Relaxed structures from a DFT study of an O vacancy in a stack of amorphous SiO2 between Mo(110) electrodes with 1.8 more O per nm²

They can include metastable forms and reference structures, such as a clean host or a free molecule. Learned potentials proposed many of the starting structures, and made any amorphous part.

A periodic cell (Mo80O87Si42), relaxed in r2SCAN:
209
Lattice="10.3305 0 0 -0.961 10.8722 0 0.6395 -0.0669 28.3016" pbc="T T T"
Mo 2.857 1.581 0.016
Mo 0.185 2.237 0
Mo 2.625 4.227 0.017
Mo 2.047 9.754 0.033
Mo -0.508 10.509 0.036
Mo 5.226 3.639 0.06
Mo 6.688 1.95 2.141
Mo 9.099 3.963 2.117
Mo 6.476 4.658 2.124
Mo 3.818 5.357 2.13
Mo 8.909 6.66 2.058
Mo 6.219 7.385 2.081
Mo 0.964 8.742 2.145
Mo 8.632 9.391 2.101
Mo 5.998 10.123 2.087
Mo 3.375 10.758 2.122
Mo 1.632 0.584 2.226
Mo 9.326 1.257 2.214
Mo 4.063 2.616 2.18
Mo 1.399 3.327 2.167
Mo 1.173 6.018 2.15
Mo 3.61 8.05 2.161
Mo 4.794 9.076 4.344
Mo 8.149 0.252 4.361
Mo 5.515 0.928 4.372
Mo 2.857 1.602 4.389
Mo 0.193 2.31 4.404
Mo 7.911 2.976 4.393
Mo 5.266 3.649 4.394
Mo 2.617 4.321 4.384
Mo -0.023 5.023 4.397
Mo 7.666 5.683 4.357
Mo 5.024 6.355 4.374
Mo 2.387 7.042 4.369
Mo -0.265 7.721 4.36
Mo 7.435 8.399 4.352
Mo 2.142 9.759 4.401
Mo -0.498 10.449 4.403
Mo 6.241 7.401 6.541
Mo 3.384 10.795 6.547
Mo 1.641 0.628 6.644
Mo 6.702 1.963 6.639
Mo 4.047 2.646 6.638
Mo 1.417 3.323 6.631
Mo 6.472 4.647 6.609
Mo 3.801 5.367 6.604
Mo 1.176 6.034 6.65
Mo 8.86 6.749 6.615
Mo 3.59 8.052 6.623
Mo 0.958 8.756 6.584
Mo 8.627 9.451 6.633
Mo 6.008 10.082 6.604
Mo 9.347 1.291 6.675
Mo 9.093 4.016 6.656
Mo 5.518 0.879 8.684
Mo 2.929 1.524 8.735
Mo 7.655 5.847 8.732
Mo 5.101 6.346 8.676
Mo 4.794 9.149 8.703
Mo 2.124 9.762 8.698
Mo 8.21 0.384 8.801
Mo -0.067 5.001 8.774
Mo -0.287 7.806 8.775
Mo 0.142 2.452 8.892
Mo 7.803 2.964 8.877
Mo 5.194 3.814 8.909
Mo 2.551 4.248 8.886
Mo 2.446 7.151 8.873
Mo 7.333 8.456 8.925
Mo -0.441 10.32 8.873
O 1.834 2.638 9.989
O 9.822 0.704 10.346
O 9.314 6.207 10.277
O 4.057 6.881 10.429
O 6.487 3.238 10.564
Si 1.188 8.937 10.814
Si 4.215 5.278 10.874
O 7.019 8.516 10.856
O 2.661 4.982 11.374
O 0.637 7.664 11.703
Si 9.771 6.573 11.831
Si 9.789 0.668 11.998
Si 6.528 3.963 12.028
O 1.718 9.893 12.025
O 5.267 4.982 12.131
O 8.095 4.497 12.29
Si 7.586 8.659 12.354
O 8.897 1.899 12.542
O 0.233 5.282 12.473
O 8.373 10.077 12.478
O 0.895 0.918 12.638
O 8.568 7.358 12.622
Si 1.769 4.786 12.708
O 1.903 3.239 13.137
O 4.045 10.039 13.144
O 6.705 2.954 13.333
Si 8.351 3.202 13.328
Si 2.448 10.196 13.411
O 6.408 8.782 13.475
Si 1.72 1.749 13.731
O 3.056 0.846 13.92
O 2.422 5.657 13.894
Si 5.16 9.507 14.199
O 2.023 9.129 14.577
O 9.211 3.527 14.662
O 6.504 -0.037 15.063
O 0.948 1.969 15.154
O 4.449 8.416 15.169
Si 2.413 5.405 15.492
O 5.407 2.465 15.609
Si 2.925 8.405 15.728
Si 0.095 3.23 15.753
O 1.079 4.533 15.893
O 3.766 4.599 15.885
Si 6.303 1.183 16.085
O 2.411 6.907 16.113
O 7.776 1.703 16.467
Si 4.94 3.713 16.54
O 6.278 4.573 16.965
O 2.861 9.326 17.059
O 9.844 2.841 17.238
O 5.642 0.728 17.497
O 5.158 6.864 17.493
Si 8.753 1.717 17.745
O 0.438 9.999 17.75
O 9.42 0.261 17.898
O 4.346 3.066 17.905
Si 6.393 5.843 17.969
O 7.948 6.346 18.126
Si 1.984 10.076 18.174
O 3.292 0.755 18.481
Si 4.662 1.591 18.474
Si 9.476 10.189 18.695
O 8.825 8.721 18.898
Si 4.468 6.766 18.999
O 7.963 1.942 19.175
O 2.923 6.284 19.235
O 0.236 6.727 19.203
Si 8.969 7.133 19.167
O 5.638 5.667 19.45
O 4.739 8.218 19.625
O 2.203 9.326 19.568
O 5.404 1.746 19.905
O 0.536 0.035 20.096
Si 1.555 6.439 20.157
Si 6.922 1.304 20.283
O 5.943 10.545 20.291
O 8.399 6.83 20.634
Si 5.241 9.18 20.811
O 1.198 5.151 21.08
Si 2.338 9.109 21.153
O 1.916 7.552 21.289
O 6.388 8.389 21.618
O 3.858 9.457 21.649
Si -0.138 10.778 21.691
O 7.273 1.819 21.783
Si 7.439 7.176 21.858
O 1.253 9.991 21.941
O 8.873 9.999 22.239
O 6.672 5.839 22.282
O 1.008 1.288 22.504
Si 1.123 4.672 22.626
O 10.221 3.631 22.834
O 2.444 3.759 22.945
O 8.342 7.619 23.124
O 4.942 4.364 23.348
Si 7.567 1.787 23.372
Si 10.489 2.187 23.573
Si 5.821 5.684 23.627
Si 8.502 9.156 23.558
O 9.09 1.353 23.688
O 1.077 5.846 23.747
O 4.966 7.01 23.912
O 7.46 3.245 24.042
Si 3.599 3.854 24.055
O 6.594 0.76 24.179
O 7.188 9.564 24.409
O 9.813 9.279 24.508
O 3.839 2.441 24.802
O 2.605 7.433 24.928
O 4.543 9.345 24.898
O 6.729 5.501 24.965
Si 5.865 10.269 25.027
Si 4.161 7.775 25.089
O 3.209 4.959 25.192
Si 1.856 5.92 25.209
Si 7.168 4.019 25.422
Si 0.717 2.774 25.937
O 0.834 4.436 25.862
O 5.9 3.259 26.123
Si 9.855 8.989 26.064
Si 4.482 2.343 26.327
O 8.335 4.114 26.529
O 4.666 7.387 26.636
O 9.342 7.532 26.595
O 6.077 10.519 26.648
O 1.555 6.412 26.833
O 0.977 9.258 26.768
O 8.852 9.985 26.913
Mo 0.744 4.853 28.049
Mo 8.663 0.296 28.204
Mo 6.053 0.784 28.234
Mo 8.624 2.821 28.227
Mo 8.208 5.6 28.218
Mo 5.684 6.264 28.226
Mo 0.495 7.544 28.236
Mo 5.357 8.943 28.156
Mo 3.11 6.97 28.263
Mo 8.073 8.227 28.253

A periodic cell (Mo80O88Si42), relaxed in r2SCAN:
210
Lattice="10.3305 0 0 -0.961 10.8722 0 0.6395 -0.0669 28.3016" pbc="T T T"
Mo 8.124 0.399 0.027
Mo 0.248 2.369 0.009
Mo 7.983 3 0.038
Mo 5.319 3.745 0.036
Mo 2.523 7.138 0.015
Mo 2.936 1.662 0.111
Mo 7.705 5.806 0.115
Mo 2.11 9.805 0.071
Mo -0.455 10.625 0.07
Mo 3.87 5.42 2.144
Mo 6.249 7.478 2.138
Mo 8.685 9.469 2.144
Mo 6.038 10.201 2.14
Mo 9.377 1.335 2.219
Mo 6.73 2.036 2.196
Mo 4.124 2.709 2.203
Mo 1.452 3.394 2.186
Mo 9.163 4.03 2.202
Mo 6.522 4.748 2.189
Mo 1.22 6.085 2.181
Mo 8.948 6.756 2.15
Mo 3.658 8.121 2.214
Mo 1.003 8.82 2.173
Mo 3.427 10.824 2.164
Mo 1.684 0.666 2.262
Mo 8.193 0.32 4.404
Mo 5.558 0.996 4.409
Mo 2.901 1.669 4.424
Mo 0.246 2.376 4.449
Mo 7.958 3.041 4.43
Mo 5.305 3.72 4.434
Mo 2.663 4.39 4.413
Mo 0.026 5.088 4.441
Mo 7.708 5.755 4.412
Mo 5.066 6.426 4.411
Mo 2.432 7.108 4.4
Mo -0.217 7.789 4.405
Mo 7.473 8.474 4.388
Mo 4.83 9.146 4.392
Mo 2.182 9.831 4.435
Mo -0.459 10.524 4.436
Mo 6.507 4.712 6.639
Mo 3.838 5.432 6.644
Mo 8.898 6.806 6.643
Mo 6.278 7.471 6.584
Mo 1.008 8.817 6.612
Mo 6.046 10.155 6.634
Mo 3.416 10.852 6.591
Mo 1.681 0.686 6.677
Mo 9.387 1.354 6.705
Mo 6.738 2.025 6.678
Mo 4.086 2.703 6.673
Mo 1.457 3.382 6.661
Mo 9.134 4.075 6.683
Mo 1.218 6.092 6.685
Mo 3.635 8.113 6.652
Mo 8.679 9.512 6.669
Mo 5.578 0.94 8.736
Mo 5.136 6.406 8.717
Mo 4.83 9.213 8.737
Mo 2.175 9.841 8.73
Mo 8.24 0.42 8.827
Mo 2.967 1.579 8.763
Mo -0.03 5.045 8.797
Mo 7.693 5.883 8.757
Mo -0.249 7.841 8.818
Mo 0.173 2.498 8.914
Mo 7.839 3.025 8.896
Mo 5.227 3.869 8.926
Mo 2.587 4.301 8.928
Mo 2.482 7.22 8.916
Mo 7.362 8.514 8.934
Mo -0.407 10.353 8.882
O 1.856 2.669 10.015
O 9.341 6.243 10.29
O 9.832 0.669 10.357
O 4.1 6.909 10.491
O 6.463 3.194 10.57
Si 1.187 8.763 10.804
Si 4.253 5.301 10.895
O 7.071 8.461 10.862
O 2.681 4.971 11.338
O 0.665 7.597 11.848
Si 9.788 6.512 11.865
O 1.719 9.859 11.899
Si 9.795 0.601 12.004
Si 6.524 3.922 12.031
O 5.277 4.956 12.161
O 8.1 4.44 12.268
O 0.229 5.163 12.415
Si 7.614 8.586 12.366
O 8.889 1.824 12.537
O 8.396 10.008 12.498
O 0.906 0.861 12.62
Si 1.777 4.713 12.657
O 8.573 7.276 12.658
O 4.034 9.899 13.021
O 1.966 3.17 13.081
O 6.715 2.904 13.323
Si 8.359 3.141 13.303
Si 2.446 10.11 13.303
O 6.413 8.685 13.454
Si 1.765 1.685 13.686
O 3.094 0.762 13.84
O 2.379 5.602 13.85
Si 5.132 9.405 14.112
O 1.999 9.043 14.461
O 9.237 3.463 14.622
O 5.486 10.769 14.919
O 0.998 1.911 15.111
O 4.416 8.332 15.097
Si 2.386 5.342 15.443
O 5.367 2.408 15.488
Si 2.883 8.329 15.634
Si 0.107 3.144 15.714
O 3.759 4.56 15.797
Si 6.252 1.112 15.94
O 1.074 4.455 15.879
O 2.37 6.843 16.056
O 7.741 1.594 16.321
Si 4.923 3.652 16.431
O 6.267 4.494 16.859
O 2.805 9.252 16.954
O 9.813 2.709 17.167
O 5.557 0.636 17.326
O 5.156 6.782 17.476
Si 8.701 1.579 17.611
O 0.372 9.763 17.719
O 9.382 0.126 17.772
O 4.323 3.007 17.792
Si 6.358 5.714 17.924
O 7.907 6.193 18.137
Si 1.922 10.013 18.051
O 3.127 0.738 18.165
Si 4.544 1.489 18.277
Si 9.389 10.036 18.612
O 8.699 8.596 18.855
O 7.843 1.781 19.002
Si 4.428 6.609 18.957
O 2.859 6.193 19.118
O 0.168 6.641 19.169
Si 8.897 7.021 19.167
O 5.561 5.46 19.37
O 2.328 9.447 19.489
O 5.251 1.511 19.73
O 4.703 7.995 19.698
O 9.819 10.771 19.998
Si 6.787 1.108 20.068
Si 1.527 6.394 20.073
O 5.896 10.354 20.108
O 8.348 6.745 20.652
Si 5.222 9.045 20.788
O 1.267 5.132 21.044
O 1.872 7.576 21.128
Si 2.348 9.12 21.059
O 7.086 1.646 21.556
O 3.856 9.393 21.627
Si -0.178 10.707 21.584
O 6.377 8.327 21.654
O 1.247 9.992 21.841
Si 7.429 7.112 21.907
O 8.885 9.922 22.226
O 0.931 1.285 22.276
O 6.669 5.78 22.371
O 10.172 3.667 22.648
Si 1.139 4.658 22.584
O 2.413 3.696 22.952
Si 7.405 1.645 23.121
O 8.358 7.577 23.151
Si 10.349 2.175 23.265
O 8.964 1.355 23.375
O 4.808 4.465 23.514
Si 8.52 9.12 23.577
O 7.159 3.108 23.729
O 1.098 5.818 23.713
Si 5.901 5.603 23.768
O 6.537 0.611 24.014
Si 3.49 3.807 24.141
O 5.186 6.977 24.162
O 7.21 9.534 24.436
O 9.836 9.306 24.516
O 0.562 2.36 24.787
O 3.898 2.411 24.844
O 2.66 7.311 24.928
O 4.51 9.301 24.901
O 6.912 5.241 25.012
Si 5.842 10.221 24.994
Si 7.251 3.676 25.229
Si 4.186 7.736 25.165
Si 1.737 5.898 25.265
O 2.944 4.764 25.351
O 0.41 4.84 25.903
O 8.65 3.294 25.956
O 6.08 3.005 26.148
Si 10.367 3.223 26.084
Si 9.906 9.087 26.086
Si 4.498 2.381 26.377
O 9.387 7.633 26.613
O 6.018 10.566 26.594
O 4.674 7.44 26.735
O 1.03 9.33 26.805
O 1.672 6.462 26.945
O 8.916 10.104 26.925
Mo 0.701 4.934 28.157
Mo 5.405 9.049 28.182
Mo 6.126 0.828 28.266
Mo 3.343 4.208 28.266
Mo 5.744 6.319 28.278
Mo 0.484 7.588 28.256
Mo 8.136 8.373 28.289

A periodic cell (Mo80O87Si42), relaxed in HSE06:
209
Lattice="10.3305 0 0 -0.961 10.8722 0 0.6395 -0.0669 28.3016" pbc="T T T"
Mo 8.066 0.331 0.002
Mo 7.971 2.934 0.008
Mo 2.658 4.23 0
Mo 5.075 6.348 0.01
Mo 2.475 7.095 0.034
Mo 7.487 8.376 0.009
Mo 2.906 1.636 0.118
Mo 5.311 3.688 0.06
Mo 7.691 5.753 0.136
Mo 2.072 9.748 0.083
Mo -0.502 10.566 0.084
Mo 3.847 5.372 2.131
Mo 8.931 6.691 2.137
Mo 6.227 7.428 2.126
Mo 8.659 9.419 2.131
Mo 6.018 10.16 2.126
Mo 1.643 0.623 2.236
Mo 9.353 1.297 2.208
Mo 6.712 1.981 2.17
Mo 4.101 2.657 2.194
Mo 1.42 3.355 2.162
Mo 9.147 3.97 2.17
Mo 6.51 4.691 2.171
Mo 1.2 6.041 2.176
Mo 3.635 8.078 2.207
Mo 0.983 8.779 2.17
Mo 3.399 10.782 2.155
Mo 8.165 0.275 4.366
Mo 5.539 0.947 4.38
Mo 2.874 1.627 4.385
Mo 0.216 2.33 4.41
Mo 7.933 2.993 4.4
Mo 5.286 3.67 4.396
Mo 2.634 4.341 4.378
Mo -0.002 5.039 4.408
Mo 7.688 5.699 4.383
Mo 5.04 6.38 4.389
Mo 2.404 7.061 4.371
Mo -0.243 7.742 4.38
Mo 7.449 8.425 4.363
Mo 4.801 9.097 4.361
Mo 2.152 9.789 4.408
Mo -0.481 10.479 4.406
Mo 6.245 7.421 6.531
Mo 3.401 10.82 6.535
Mo 1.657 0.639 6.629
Mo 6.711 1.985 6.633
Mo 4.058 2.654 6.62
Mo 1.444 3.34 6.611
Mo 9.109 4.034 6.648
Mo 6.494 4.661 6.596
Mo 3.818 5.383 6.575
Mo 1.198 6.049 6.645
Mo 8.87 6.768 6.607
Mo 3.6 8.075 6.62
Mo 0.964 8.765 6.567
Mo 8.64 9.472 6.616
Mo 6.024 10.099 6.607
Mo 9.364 1.315 6.66
Mo 5.51 0.866 8.636
Mo 5.094 6.339 8.631
Mo 8.225 0.412 8.746
Mo 2.937 1.533 8.693
Mo -0.062 5.008 8.73
Mo 7.658 5.885 8.691
Mo -0.292 7.842 8.723
Mo 4.777 9.174 8.672
Mo 2.116 9.752 8.666
Mo 0.156 2.48 8.839
Mo 2.584 4.243 8.848
Mo 2.465 7.138 8.822
Mo -0.448 10.338 8.809
Mo 7.817 2.935 8.852
Mo 5.2 3.845 8.866
Mo 7.35 8.424 8.902
O 1.838 2.655 9.922
O 9.291 6.186 10.207
O 9.821 0.71 10.293
O 4.036 6.877 10.37
O 6.526 3.302 10.494
Si 4.221 5.279 10.824
O 7.032 8.532 10.799
Si 1.235 8.985 10.778
O 2.677 4.954 11.329
O 0.656 7.634 11.519
Si 9.779 6.578 11.742
Si 9.776 0.685 11.942
Si 6.544 4.001 11.969
O 5.277 5.005 12.079
O 1.634 9.844 12.092
O 8.096 4.544 12.269
Si 7.584 8.671 12.301
O 0.241 5.294 12.392
O 8.306 10.119 12.441
O 8.923 1.951 12.463
O 8.611 7.402 12.547
O 0.878 0.9 12.6
Si 1.762 4.77 12.646
O 1.872 3.224 13.085
O 3.997 9.974 13.105
O 6.717 2.96 13.241
Si 8.356 3.227 13.273
O 6.383 8.731 13.401
Si 2.419 10.175 13.433
Si 1.699 1.737 13.687
O 2.395 5.634 13.842
O 3.037 0.84 13.898
Si 5.146 9.467 14.133
O 9.195 3.524 14.625
O 2.028 9.148 14.642
O 5.555 10.826 14.922
O 0.92 1.953 15.104
O 4.459 8.414 15.161
Si 2.414 5.363 15.432
O 5.522 2.483 15.52
Si 0.077 3.211 15.714
Si 2.942 8.367 15.744
O 3.779 4.554 15.774
O 1.083 4.497 15.857
Si 6.345 1.148 15.973
O 2.434 6.856 16.062
O 7.844 1.54 16.388
Si 4.988 3.718 16.428
O 6.279 4.639 16.851
O 2.862 9.195 17.128
O 9.815 2.81 17.192
O 5.611 0.679 17.335
O 5.122 6.885 17.553
Si 8.782 1.624 17.688
O 4.407 3.063 17.79
O 9.563 0.237 17.905
Si 6.349 5.829 17.947
O 0.469 9.762 17.957
O 3.196 0.801 18.131
O 7.883 6.358 18.159
Si 2.022 10.069 18.177
Si 4.611 1.549 18.282
Si 9.488 10.132 18.811
Si 4.412 6.644 19.032
O 8.743 8.711 19.036
O 7.89 1.789 19.062
O 2.846 6.221 19.195
O 0.153 6.68 19.207
Si 8.896 7.11 19.224
O 5.565 5.5 19.381
O 5.307 1.579 19.742
O 2.494 9.695 19.657
O 4.677 7.99 19.837
Si 6.818 1.126 20.12
Si 1.503 6.456 20.124
O 0.524 0.027 20.191
O 5.856 10.371 20.161
O 8.339 6.748 20.684
Si 5.222 9.067 20.884
O 1.244 5.215 21.128
O 1.821 7.696 21.112
Si 2.385 9.21 21.178
O 7.14 1.616 21.622
O 6.42 8.375 21.709
O 3.892 9.381 21.789
Si -0.123 10.806 21.788
Si 7.442 7.136 21.943
O 1.301 10.068 21.999
O 8.921 9.979 22.337
O 6.668 5.814 22.402
O 0.97 1.318 22.615
Si 1.124 4.696 22.65
O 10.176 3.696 22.764
O 2.394 3.73 23.017
Si 7.425 1.639 23.195
O 8.389 7.588 23.173
O 8.974 1.4 23.542
O 4.816 4.474 23.509
Si 10.351 2.267 23.559
Si 8.543 9.117 23.637
O 7.114 3.1 23.773
Si 5.903 5.612 23.793
O 1.101 5.858 23.777
O 6.564 0.588 24.078
Si 3.513 3.826 24.165
O 5.18 6.973 24.208
O 7.238 9.514 24.507
O 9.858 9.255 24.581
O 3.879 2.419 24.861
O 6.911 5.245 25.032
O 2.675 7.322 24.998
O 4.553 9.292 25.008
Si 5.882 10.212 25.067
Si 4.203 7.728 25.231
Si 7.219 3.678 25.267
Si 1.769 5.893 25.302
O 2.997 4.79 25.377
Si 10.362 3.089 25.941
O 0.477 4.721 25.925
O 8.617 3.282 25.993
Si 9.893 9.001 26.139
O 6.027 3.045 26.176
Si 4.472 2.352 26.4
O 9.372 7.55 26.649
O 6.083 10.564 26.67
O 4.673 7.397 26.797
O 1.006 9.259 26.871
O 1.63 6.415 26.962
O 8.882 9.997 26.975
Mo 0.683 4.858 28.096
Mo 5.356 9.005 28.225
Mo 6.077 0.771 28.289
Mo 0.839 2.236 28.268
Mo 0.464 7.522 28.28

A periodic cell (Mo80O87Si42), relaxed in HSE06:
209
Lattice="10.3305 0 0 -0.961 10.8722 0 0.6395 -0.0669 28.3016" pbc="T T T"
Mo 8.14 0.369 0.037
Mo 7.942 3 0.011
Mo 5.263 3.734 0.027
Mo 2.66 4.307 0.016
Mo 5.11 6.384 0.003
Mo -0.474 10.719 0.014
Mo 2.939 1.722 0.081
Mo 7.632 5.751 0.134
Mo -0.234 7.572 0.145
Mo 6.699 2.023 2.146
Mo 1.408 3.401 2.148
Mo 3.825 5.421 2.115
Mo 6.204 7.474 2.092
Mo 0.953 8.827 2.148
Mo 8.639 9.46 2.114
Mo 5.996 10.181 2.086
Mo 3.385 10.828 2.112
Mo 1.648 0.669 2.191
Mo 9.324 1.317 2.172
Mo 4.103 2.697 2.178
Mo 9.124 4.02 2.173
Mo 6.489 4.726 2.167
Mo 1.206 6.073 2.206
Mo 8.893 6.732 2.16
Mo 3.594 8.129 2.175
Mo 8.152 0.322 4.347
Mo 7.434 8.471 4.339
Mo 4.791 9.145 4.335
Mo 5.527 0.983 4.354
Mo 2.864 1.669 4.357
Mo 0.22 2.371 4.398
Mo 7.925 3.022 4.38
Mo 5.272 3.709 4.38
Mo 2.638 4.384 4.372
Mo -0.009 5.081 4.405
Mo 7.673 5.736 4.375
Mo 5.026 6.431 4.371
Mo 2.393 7.117 4.359
Mo -0.25 7.787 4.375
Mo 2.144 9.837 4.37
Mo -0.491 10.521 4.382
Mo 4.348 -0.008 6.511
Mo 6.231 7.461 6.51
Mo 1.653 0.671 6.614
Mo 9.356 1.354 6.626
Mo 6.7 2.021 6.605
Mo 4.05 2.699 6.597
Mo 1.442 3.381 6.593
Mo 9.097 4.066 6.636
Mo 6.478 4.708 6.575
Mo 3.804 5.427 6.559
Mo 1.192 6.089 6.639
Mo 8.86 6.813 6.601
Mo 3.585 8.129 6.603
Mo 0.947 8.804 6.565
Mo 8.628 9.507 6.578
Mo 6.012 10.143 6.578
Mo 5.499 0.927 8.615
Mo 5.079 6.399 8.612
Mo 4.782 9.223 8.648
Mo 8.209 0.449 8.712
Mo 2.94 1.583 8.68
Mo -0.1 5.003 8.711
Mo 7.628 5.926 8.686
Mo -0.262 7.938 8.717
Mo 2.136 9.814 8.681
Mo 0.158 2.514 8.817
Mo 7.813 2.958 8.806
Mo 5.197 3.884 8.841
Mo 2.584 4.289 8.833
Mo 2.476 7.178 8.8
Mo -0.459 10.414 8.764
Mo 7.371 8.453 8.866
O 1.836 2.703 9.909
O 9.082 5.891 10.249
O 9.78 0.74 10.263
O 4.037 6.911 10.369
O 6.596 3.422 10.463
Si 4.235 5.314 10.812
O 7.008 8.585 10.757
Si 1.234 9.081 10.759
O 0.323 7.683 10.971
O 2.696 4.98 11.333
Si 9.648 6.548 11.638
Si 9.75 0.701 11.909
Si 6.572 4.054 11.963
O 5.301 5.053 12.064
Si 7.546 8.7 12.264
O 1.444 9.531 12.297
O 8.113 4.583 12.357
O 0.296 5.47 12.377
O 8.274 10.143 12.427
O 0.886 0.895 12.499
O 8.933 1.97 12.479
O 8.572 7.426 12.505
Si 1.762 4.809 12.634
O 1.79 3.244 13.037
O 3.902 9.896 13.095
O 6.7 2.96 13.198
Si 8.337 3.224 13.3
O 6.334 8.735 13.351
Si 2.341 10.105 13.495
Si 1.667 1.736 13.616
O 2.992 0.812 13.82
O 2.419 5.611 13.858
Si 5.091 9.437 14.105
O 9.173 3.514 14.653
O 2.02 9.187 14.8
O 5.494 10.809 14.872
O 0.897 1.925 15.041
O 4.454 8.38 15.161
Si 2.43 5.327 15.446
O 5.559 2.458 15.517
Si 0.079 3.176 15.703
O 3.796 4.517 15.776
Si 2.967 8.332 15.816
O 1.099 4.45 15.854
Si 6.355 1.105 15.961
O 2.448 6.815 16.087
O 7.875 1.436 16.36
Si 5.006 3.681 16.429
O 6.295 4.602 16.848
O 9.826 2.753 17.176
O 2.938 9.111 17.23
O 5.628 0.644 17.327
O 5.161 6.864 17.556
Si 8.806 1.555 17.667
O 4.415 3.015 17.78
O 9.617 0.191 17.902
Si 6.371 5.789 17.947
O 0.509 9.707 17.968
O 3.231 0.739 18.166
O 7.906 6.303 18.166
Si 2.057 10.009 18.229
Si 4.636 1.508 18.288
Si 9.523 10.078 18.817
O 7.907 1.716 19.033
Si 4.432 6.603 19.023
O 8.76 8.665 19.013
O 2.865 6.178 19.145
O 0.172 6.637 19.19
Si 8.918 7.068 19.222
O 5.573 5.446 19.367
O 5.341 1.559 19.742
O 2.48 9.64 19.719
O 4.689 7.926 19.865
Si 6.845 1.072 20.111
Si 1.527 6.375 20.089
O 5.827 10.319 20.16
O -0.415 10.821 20.214
O 8.368 6.737 20.691
Si 5.216 9.017 20.906
O 1.271 5.081 21.018
O 1.857 7.577 21.12
Si 2.376 9.106 21.222
O 7.221 1.56 21.6
O 6.435 8.359 21.73
O 3.885 9.302 21.821
Si -0.148 10.69 21.822
Si 7.455 7.113 21.944
O 1.258 9.916 22.047
O 6.629 5.806 22.335
O 8.853 9.894 22.316
Si 1.219 4.504 22.525
O 0.961 1.175 22.689
O 10.224 3.565 22.694
O 2.467 3.458 22.752
Si 7.436 1.537 23.187
O 4.879 4.257 23.246
O 8.389 7.518 23.201
O 8.972 1.314 23.609
Si 10.349 2.185 23.576
Si 5.81 5.493 23.668
O 1.311 5.627 23.674
Si 8.508 9.058 23.651
O 7.114 2.989 23.775
Si 3.597 3.551 23.889
O 6.528 0.453 23.973
O 4.921 6.742 24.127
O 9.832 9.298 24.549
O 7.181 9.4 24.514
O 4.001 2.193 24.681
O 6.81 5.188 24.929
O 4.479 9.132 24.889
Si 5.789 10.09 24.995
O 3.091 4.494 25.094
Si 7.184 3.651 25.229
O 2.558 7.16 25.207
Si 4.124 7.589 25.231
Si 1.898 5.597 25.26
Si 10.336 3.162 25.944
O 0.462 4.824 25.878
O 8.598 3.355 25.972
Si 10.051 9.143 26.109
O 5.99 3.024 26.155
Si 4.441 2.283 26.275
O 5.913 10.494 26.58
O 9.673 7.665 26.657
O 1.118 9.745 26.667
O 4.698 7.356 26.77
O 8.89 9.997 26.962
O 2.317 5.602 27.083
Mo 0.632 4.941 28.145
Mo 6.093 0.824 28.242
Mo 8.168 8.353 28.245
Mo 5.299 9.086 28.183
Mo 0.819 2.301 28.276
Mo 3.037 7.145 28.298
Mo 2.696 9.677 28.278
